Relaxed structures: Fm-3m CdF2(110) on P3221 SiO2(10-10)

4 cells of CdF2(110) on 3 of SiO2(10-10), with [001] along [0001]; the film is strained by +0.1% and −3.9% in the plane and +2.8% along its normal. The learned potential PET-MAD placed the film on the substrate, for up to three pairs of terminations. DFT then relaxed up to 6 Å on each side of the interface, with the rest of the substrate held and the rest of the film rigid, and the same atoms of each slab alone.

The interface (40 Cd, 80 F, 90 O and 45 Si atoms), relaxed in r2SCAN+rVV10:
255
Lattice="0 5.3827 0 -14.622 0 0 0 0 53.76" pbc="T T F"
O -10.149 4.505 6.537
O -5.275 4.505 6.537
O -0.401 4.505 6.537
Si -9.779 3.753 7.788
Si -4.905 3.753 7.788
Si -0.031 3.753 7.788
O -10.487 2.419 8.33
O -5.613 2.419 8.33
O -0.739 2.419 8.33
O -13.547 4.196 8.884
O -8.673 4.196 8.884
O -3.799 4.196 8.884
O -12.494 1.178 9.474
O -7.62 1.178 9.474
O -2.746 1.178 9.474
Si -11.027 1.794 9.72
Si -6.153 1.794 9.72
Si -1.279 1.794 9.72
Si -13.462 5.38 9.995
Si -8.588 5.38 9.995
Si -3.714 5.38 9.995
O -10.067 0.599 10.226
O -5.193 0.599 10.226
O -0.319 0.599 10.226
O -11.06 2.972 10.822
O -6.186 2.972 10.822
O -1.312 2.972 10.822
O -12.926 4.76 11.379
O -8.052 4.76 11.379
O -3.178 4.76 11.379
Si -12.003 3.579 11.982
Si -7.129 3.579 11.982
Si -2.255 3.579 11.982
O -12.946 2.396 12.546
O -8.072 2.396 12.546
O -3.198 2.396 12.546
O -11.078 4.193 13.147
O -6.204 4.193 13.147
O -1.33 4.193 13.147
O -10.093 1.19 13.715
O -5.219 1.19 13.715
O -0.345 1.19 13.715
Si -13.49 1.794 13.941
Si -8.616 1.794 13.941
Si -3.742 1.794 13.941
Si -11.053 0 14.241
Si -6.179 0 14.241
Si -1.305 0 14.241
O -12.53 0.604 14.467
O -7.656 0.604 14.467
O -2.782 0.604 14.467
O -13.515 2.984 15.035
O -8.641 2.984 15.035
O -3.767 2.984 15.035
O -10.51 4.779 15.633
O -5.636 4.779 15.633
O -0.762 4.779 15.633
Si -14.449 3.588 16.202
Si -9.575 3.588 16.202
Si -4.701 3.588 16.202
O -10.51 2.398 16.77
O -5.636 2.398 16.77
O -0.762 2.398 16.77
O -13.515 4.193 17.368
O -8.641 4.193 17.368
O -3.767 4.193 17.368
O -12.53 1.19 17.936
O -7.656 1.19 17.936
O -2.782 1.19 17.936
Si -11.053 1.794 18.162
Si -6.179 1.794 18.162
Si -1.305 1.794 18.162
Si -13.49 0 18.462
Si -8.616 0 18.462
Si -3.742 0 18.462
O -10.093 0.604 18.688
O -5.219 0.604 18.688
O -0.345 0.604 18.688
O -11.078 2.984 19.256
O -6.204 2.984 19.256
O -1.33 2.984 19.256
O -12.947 4.779 19.854
O -8.073 4.779 19.854
O -3.199 4.779 19.854
Si -12.012 3.588 20.423
Si -7.138 3.588 20.423
Si -2.264 3.588 20.423
O -12.947 2.398 20.991
O -8.073 2.398 20.991
O -3.199 2.398 20.991
O -11.078 4.193 21.589
O -6.204 4.193 21.589
O -1.33 4.193 21.589
O -10.093 1.19 22.157
O -5.219 1.19 22.157
O -0.345 1.19 22.157
Si -13.49 1.794 22.383
Si -8.616 1.794 22.383
Si -3.742 1.794 22.383
Si -11.053 0.002 22.682
Si -6.175 5.38 22.69
Si -1.304 5.381 22.687
O -12.532 0.603 22.913
O -7.653 0.606 22.909
O -2.781 0.602 22.908
O -13.469 3.01 23.456
O -8.685 2.958 23.494
O -3.766 2.981 23.487
O -10.503 4.797 24.078
O -5.638 4.765 24.078
O -0.75 4.774 24.074
Si -14.418 3.592 24.627
Si -9.607 3.584 24.655
Si -4.721 3.561 24.656
O -0.69 2.337 25.117
O -5.652 2.345 25.177
O -10.591 2.472 25.294
O -13.477 4.246 25.792
O -8.58 4.157 25.768
O -3.799 4.175 25.842
O -2.745 1.168 26.371
O -7.598 1.154 26.527
Si -1.286 1.866 26.557
O -12.51 1.239 26.661
Si -11 1.849 26.737
Si -6.137 1.876 26.663
Si -13.543 0.027 26.901
Si -3.745 0.022 26.875
Si -8.596 5.335 26.851
O -10.06 0.562 27.024
O -0.377 0.627 27.117
O -5.174 0.667 27.186
O -1.254 3.135 27.497
O -6.131 3.136 27.622
O -10.832 2.951 27.907
F -8.306 4.642 28.268
F -13.175 4.726 28.321
F -3.29 4.844 28.324
Cd -9.14 2.595 29.34
F -7.351 1.341 29.545
Cd -1.696 3.102 29.479
Cd -12.285 2.89 29.578
Cd -5.715 3.011 29.625
F -10.893 1.038 29.655
F -14.304 1.994 29.734
F -3.638 2.044 29.727
F -7.692 3.696 30.776
F -10.451 3.599 30.866
F -1.717 4.713 31.032
F -5.134 4.513 31.227
F -12.968 4.405 31.276
Cd -7.135 0.324 31.482
Cd -14.514 0.601 31.477
Cd -3.521 0.635 31.453
F -1.697 2.018 31.547
Cd -10.973 0.251 31.618
F -5.452 1.833 31.592
F -9.049 1.357 31.718
F -12.626 1.777 31.666
Cd -9.03 2.961 33.348
Cd -12.708 3.133 33.441
Cd -5.387 3.148 33.441
F -7.26 4.424 33.386
F -14.577 4.539 33.379
F -3.517 4.538 33.352
F -10.896 1.698 33.529
F -7.159 1.708 33.503
F -14.544 1.79 33.494
F -3.551 1.796 33.469
Cd -1.73 3.159 33.492
F -10.813 4.385 33.459
Cd -14.522 0.421 35.391
Cd -10.867 0.421 35.391
Cd -7.211 0.421 35.391
Cd -3.556 0.421 35.391
F -12.695 1.788 35.391
F -9.039 1.788 35.391
F -5.384 1.788 35.391
F -1.728 1.788 35.391
F -12.695 4.438 35.391
F -9.039 4.438 35.391
F -5.384 4.438 35.391
F -1.728 4.438 35.391
F -14.523 1.746 37.346
F -10.867 1.746 37.346
F -7.212 1.746 37.346
F -3.556 1.746 37.346
Cd -12.695 3.113 37.346
Cd -9.039 3.113 37.346
Cd -5.384 3.113 37.346
Cd -1.728 3.113 37.346
F -14.523 4.479 37.346
F -10.867 4.479 37.346
F -7.212 4.479 37.346
F -3.556 4.479 37.346
Cd -14.522 0.421 39.301
Cd -10.867 0.421 39.301
Cd -7.211 0.421 39.301
Cd -3.556 0.421 39.301
F -12.695 1.788 39.301
F -9.039 1.788 39.301
F -5.384 1.788 39.301
F -1.728 1.788 39.301
F -12.695 4.438 39.301
F -9.039 4.438 39.301
F -5.384 4.438 39.301
F -1.728 4.438 39.301
F -14.523 1.746 41.256
F -10.867 1.746 41.256
F -7.212 1.746 41.256
F -3.556 1.746 41.256
Cd -12.695 3.113 41.256
Cd -9.039 3.113 41.256
Cd -5.384 3.113 41.256
Cd -1.728 3.113 41.256
F -14.523 4.479 41.256
F -10.867 4.479 41.256
F -7.212 4.479 41.256
F -3.556 4.479 41.256
Cd -14.522 0.421 43.173
Cd -10.866 0.421 43.173
Cd -7.211 0.421 43.173
Cd -3.555 0.421 43.173
F -12.694 1.79 43.206
F -9.039 1.79 43.206
F -5.383 1.79 43.206
F -1.728 1.79 43.206
F -12.693 4.433 43.206
F -9.038 4.433 43.206
F -5.382 4.433 43.206
F -1.727 4.433 43.206
F -14.522 1.759 45.111
F -10.866 1.759 45.111
F -7.211 1.759 45.111
F -3.555 1.759 45.111
F -14.522 4.462 45.114
F -10.866 4.462 45.114
F -7.21 4.462 45.114
F -3.555 4.462 45.114
Cd -12.694 3.111 45.249
Cd -9.039 3.111 45.249
Cd -5.383 3.111 45.249
Cd -1.728 3.111 45.249
Cd -14.525 0.422 46.949
Cd -10.87 0.422 46.949
Cd -7.214 0.422 46.949
Cd -3.559 0.422 46.949
F -12.698 4.504 47.145
F -9.042 4.504 47.145
F -5.387 4.504 47.145
F -1.731 4.504 47.145
F -12.701 1.723 47.151
F -9.045 1.723 47.151
F -5.39 1.723 47.151
F -1.734 1.723 47.151

The strained slab of Fm-3m CdF2(110) alone (40 Cd and 80 F atoms), relaxed in r2SCAN+rVV10:
120
Lattice="0 5.3827 0 -14.622 0 0 0 0 30.72" pbc="T T F"
F -14.524 1.77 6.546
F -10.869 1.77 6.545
F -7.212 1.77 6.547
F -3.557 1.77 6.546
F -14.524 4.367 6.545
F -10.869 4.367 6.545
F -7.212 4.367 6.546
F -3.558 4.367 6.546
Cd -12.696 3.069 6.742
Cd -9.041 3.069 6.742
Cd -5.385 3.068 6.741
Cd -1.729 3.068 6.742
Cd -14.524 0.377 8.452
Cd -10.868 0.377 8.452
Cd -7.213 0.377 8.452
Cd -3.557 0.377 8.452
F -12.697 1.727 8.567
F -9.04 1.727 8.568
F -5.385 1.727 8.567
F -1.73 1.727 8.568
F -12.697 4.41 8.568
F -9.04 4.41 8.568
F -5.385 4.409 8.567
F -1.73 4.41 8.568
F -14.523 1.697 10.473
F -10.867 1.697 10.473
F -7.211 1.697 10.473
F -3.555 1.697 10.473
Cd -12.695 3.069 10.512
Cd -9.04 3.069 10.512
Cd -5.384 3.069 10.512
Cd -1.728 3.069 10.512
F -14.523 4.441 10.473
F -10.868 4.44 10.473
F -7.211 4.441 10.473
F -3.555 4.441 10.473
Cd -14.523 0.378 12.428
Cd -10.867 0.378 12.428
Cd -7.212 0.378 12.428
Cd -3.556 0.378 12.428
F -12.695 1.744 12.428
F -9.04 1.744 12.428
F -5.384 1.744 12.428
F -1.729 1.744 12.428
F -12.695 4.394 12.428
F -9.04 4.394 12.428
F -5.384 4.394 12.428
F -1.729 4.394 12.428
F -14.523 1.702 14.383
F -10.868 1.702 14.383
F -7.212 1.702 14.383
F -3.557 1.702 14.383
Cd -12.695 3.069 14.383
Cd -9.04 3.069 14.383
Cd -5.384 3.069 14.383
Cd -1.729 3.069 14.383
F -14.523 4.436 14.383
F -10.868 4.436 14.383
F -7.212 4.436 14.383
F -3.557 4.436 14.383
Cd -14.523 0.378 16.338
Cd -10.867 0.378 16.338
Cd -7.212 0.378 16.338
Cd -3.556 0.378 16.338
F -12.695 1.744 16.338
F -9.04 1.744 16.338
F -5.384 1.744 16.338
F -1.729 1.744 16.338
F -12.695 4.394 16.338
F -9.04 4.394 16.338
F -5.384 4.394 16.338
F -1.729 4.394 16.338
F -14.523 1.702 18.294
F -10.868 1.702 18.294
F -7.212 1.702 18.294
F -3.557 1.702 18.294
Cd -12.695 3.069 18.293
Cd -9.04 3.069 18.293
Cd -5.384 3.069 18.293
Cd -1.729 3.069 18.293
F -14.523 4.436 18.293
F -10.868 4.436 18.293
F -7.212 4.436 18.293
F -3.557 4.436 18.293
Cd -14.522 0.377 20.21
Cd -10.867 0.377 20.21
Cd -7.211 0.377 20.21
Cd -3.556 0.377 20.21
F -12.695 1.747 20.243
F -9.039 1.747 20.243
F -5.384 1.747 20.243
F -1.728 1.747 20.243
F -12.694 4.389 20.244
F -9.038 4.389 20.244
F -5.383 4.389 20.244
F -1.727 4.389 20.244
F -14.522 1.716 22.148
F -10.867 1.716 22.148
F -7.211 1.716 22.148
F -3.556 1.716 22.148
F -14.522 4.418 22.152
F -10.866 4.418 22.152
F -7.211 4.418 22.152
F -3.555 4.418 22.152
Cd -12.695 3.067 22.287
Cd -9.039 3.067 22.287
Cd -5.384 3.067 22.287
Cd -1.728 3.067 22.287
Cd -14.526 0.379 23.987
Cd -10.87 0.379 23.987
Cd -7.215 0.379 23.987
Cd -3.559 0.379 23.987
F -12.701 1.679 24.189
F -9.046 1.679 24.189
F -5.39 1.679 24.189
F -1.735 1.679 24.189
F -12.698 4.46 24.182
F -9.043 4.46 24.182
F -5.387 4.46 24.182
F -1.732 4.46 24.182

The interface (40 Cd, 80 F, 90 O and 45 Si atoms), relaxed in r2SCAN+rVV10:
255
Lattice="0 5.3827 0 -14.622 0 0 0 0 53.76" pbc="T T F"
O -13.638 3.945 7.003
O -8.764 3.945 7.003
O -3.89 3.945 7.003
O -11.87 0.761 7.241
O -6.996 0.761 7.241
O -2.122 0.761 7.241
Si -13.154 5.165 7.792
Si -8.28 5.165 7.792
Si -3.406 5.165 7.792
Si -10.784 1.584 8.01
Si -5.91 1.584 8.01
Si -1.036 1.584 8.01
O -14.216 1.032 8.098
O -9.342 1.032 8.098
O -4.468 1.032 8.098
O -11.064 2.802 8.954
O -6.19 2.802 8.954
O -1.316 2.802 8.954
O -12.652 4.863 9.356
O -7.778 4.863 9.356
O -2.904 4.863 9.356
Si -11.986 3.586 10.052
Si -7.112 3.586 10.052
Si -2.238 3.586 10.052
O -12.996 2.469 10.627
O -8.122 2.469 10.627
O -3.248 2.469 10.627
O -11.05 4.16 11.238
O -6.176 4.16 11.238
O -1.302 4.16 11.238
O -10.09 1.18 11.761
O -5.216 1.18 11.761
O -0.342 1.18 11.761
Si -13.493 1.802 12.006
Si -8.619 1.802 12.006
Si -3.745 1.802 12.006
Si -11.053 0 12.307
Si -6.179 0 12.307
Si -1.305 0 12.307
O -12.53 0.604 12.533
O -7.656 0.604 12.533
O -2.782 0.604 12.533
O -13.515 2.984 13.101
O -8.641 2.984 13.101
O -3.767 2.984 13.101
O -10.51 4.779 13.699
O -5.636 4.779 13.699
O -0.762 4.779 13.699
Si -14.449 3.588 14.267
Si -9.575 3.588 14.267
Si -4.701 3.588 14.267
O -10.51 2.398 14.835
O -5.636 2.398 14.835
O -0.762 2.398 14.835
O -13.515 4.193 15.434
O -8.641 4.193 15.434
O -3.767 4.193 15.434
O -12.53 1.19 16.002
O -7.656 1.19 16.002
O -2.782 1.19 16.002
Si -11.053 1.794 16.228
Si -6.179 1.794 16.228
Si -1.305 1.794 16.228
Si -13.49 0 16.528
Si -8.616 0 16.528
Si -3.742 0 16.528
O -10.093 0.604 16.754
O -5.219 0.604 16.754
O -0.345 0.604 16.754
O -11.078 2.984 17.322
O -6.204 2.984 17.322
O -1.33 2.984 17.322
O -12.947 4.779 17.92
O -8.073 4.779 17.92
O -3.199 4.779 17.92
Si -12.012 3.588 18.488
Si -7.138 3.588 18.488
Si -2.264 3.588 18.488
O -12.947 2.398 19.056
O -8.073 2.398 19.056
O -3.199 2.398 19.056
O -11.078 4.193 19.654
O -6.204 4.193 19.654
O -1.33 4.193 19.654
O -10.093 1.19 20.223
O -5.219 1.19 20.223
O -0.345 1.19 20.223
Si -13.49 1.794 20.449
Si -8.616 1.794 20.449
Si -3.742 1.794 20.449
Si -11.053 0 20.749
Si -6.179 0 20.749
Si -1.305 0 20.749
O -12.53 0.604 20.975
O -7.656 0.604 20.975
O -2.782 0.604 20.975
O -13.515 2.984 21.543
O -8.641 2.984 21.543
O -3.767 2.984 21.543
O -10.499 4.78 22.14
O -5.642 4.782 22.143
O -0.764 4.769 22.14
Si -14.47 3.564 22.718
Si -9.573 3.585 22.72
Si -4.727 3.569 22.687
O -5.666 2.362 23.198
O -10.513 2.395 23.273
O -0.812 2.377 23.268
O -13.579 4.148 23.93
O -3.808 4.128 23.879
O -8.659 4.174 23.916
O -12.542 1.151 24.328
O -7.699 1.198 24.321
O -2.796 1.084 24.482
Si -11.088 1.776 24.648
Si -6.223 1.774 24.588
Si -1.344 1.765 24.666
Si -13.491 0.013 24.967
Si -8.624 0.037 24.959
Si -3.813 5.313 24.97
O -5.27 0.593 25.146
O -10.114 0.599 25.19
O -0.343 0.626 25.217
O -6.236 2.967 25.687
O -1.47 2.962 25.745
O -11.207 2.944 25.751
O -7.945 4.905 26.342
O -3.414 4.646 26.388
O -12.869 4.881 26.361
Si -7.331 3.47 26.773
Si -12.229 3.491 26.882
Si -2.373 3.549 26.945
O -8.446 2.41 27.087
O -13.291 2.446 27.403
F -1.341 4.388 27.834
O -2.981 2.379 27.859
F -6.429 3.718 28.112
F -11.266 3.872 28.137
Cd -1.492 1.179 29.037
Cd -8.749 1.731 28.983
Cd -4.682 1.807 29.118
F -14.197 0.036 29.16
F -6.685 0.88 29.21
Cd -12.717 1.664 29.239
F -3.443 5.327 29.158
F -10.66 0.798 29.324
F -0.092 2.403 30.329
F -8.732 3.464 30.514
F -2.751 2.318 30.682
F -5.334 3.22 30.765
F -12.163 3.161 30.937
Cd -6.92 4.752 30.94
Cd -10.537 4.693 31.017
F -8.71 0.744 31.064
Cd -14.121 4.391 31.084
Cd -3.411 4.414 31.145
F -1.45 0.014 31.161
F -12.436 0.493 31.197
F -5.065 0.576 31.184
Cd -1.483 1.747 32.809
F -10.504 3.29 32.925
F -6.972 3.286 32.874
F -14.243 0.467 33.016
F -10.558 0.547 33.008
F -6.953 0.524 33.017
F -3.3 0.466 33.033
Cd -12.414 1.885 32.996
Cd -8.741 1.904 33.028
Cd -5.121 1.886 32.998
F -14.31 3.155 32.96
F -3.284 3.192 33.043
F -12.421 0.554 34.927
F -8.765 0.554 34.927
F -5.11 0.554 34.927
F -1.454 0.554 34.927
F -12.421 3.203 34.927
F -8.765 3.203 34.927
F -5.11 3.203 34.927
F -1.454 3.203 34.927
Cd -14.248 4.57 34.927
Cd -10.593 4.57 34.927
Cd -6.937 4.57 34.927
Cd -3.282 4.57 34.927
F -14.249 0.512 36.882
F -10.593 0.512 36.882
F -6.938 0.512 36.882
F -3.282 0.512 36.882
Cd -12.421 1.879 36.882
Cd -8.765 1.879 36.882
Cd -5.11 1.879 36.882
Cd -1.454 1.879 36.882
F -14.249 3.245 36.882
F -10.593 3.245 36.882
F -6.938 3.245 36.882
F -3.282 3.245 36.882
F -12.421 0.554 38.837
F -8.765 0.554 38.837
F -5.11 0.554 38.837
F -1.454 0.554 38.837
F -12.421 3.203 38.838
F -8.765 3.203 38.838
F -5.11 3.203 38.838
F -1.454 3.203 38.838
Cd -14.248 4.57 38.837
Cd -10.593 4.57 38.837
Cd -6.937 4.57 38.837
Cd -3.282 4.57 38.837
F -14.249 0.512 40.793
F -10.593 0.512 40.793
F -6.938 0.512 40.793
F -3.282 0.512 40.793
Cd -12.421 1.879 40.793
Cd -8.765 1.879 40.793
Cd -5.11 1.879 40.793
Cd -1.454 1.879 40.793
F -14.249 3.245 40.793
F -10.593 3.245 40.793
F -6.938 3.245 40.793
F -3.282 3.245 40.793
F -12.42 0.556 42.742
F -8.765 0.556 42.742
F -5.109 0.556 42.742
F -1.454 0.556 42.742
F -12.419 3.199 42.743
F -8.764 3.199 42.743
F -5.108 3.199 42.743
F -1.453 3.199 42.743
Cd -14.248 4.569 42.709
Cd -10.592 4.569 42.709
Cd -6.936 4.569 42.709
Cd -3.281 4.569 42.709
F -14.248 0.525 44.648
F -10.592 0.525 44.648
F -6.936 0.525 44.648
F -3.281 0.525 44.648
F -14.247 3.228 44.651
F -10.592 3.228 44.651
F -6.936 3.228 44.651
F -3.281 3.228 44.651
Cd -12.42 1.877 44.786
Cd -8.765 1.877 44.786
Cd -5.109 1.877 44.786
Cd -1.454 1.877 44.786
Cd -14.251 4.571 46.486
Cd -10.596 4.571 46.486
Cd -6.94 4.571 46.486
Cd -3.285 4.571 46.486
F -12.427 0.488 46.688
F -8.771 0.488 46.688
F -5.116 0.488 46.688
F -1.46 0.488 46.688
F -12.424 3.27 46.682
F -8.768 3.27 46.682
F -5.113 3.27 46.682
F -1.457 3.27 46.682
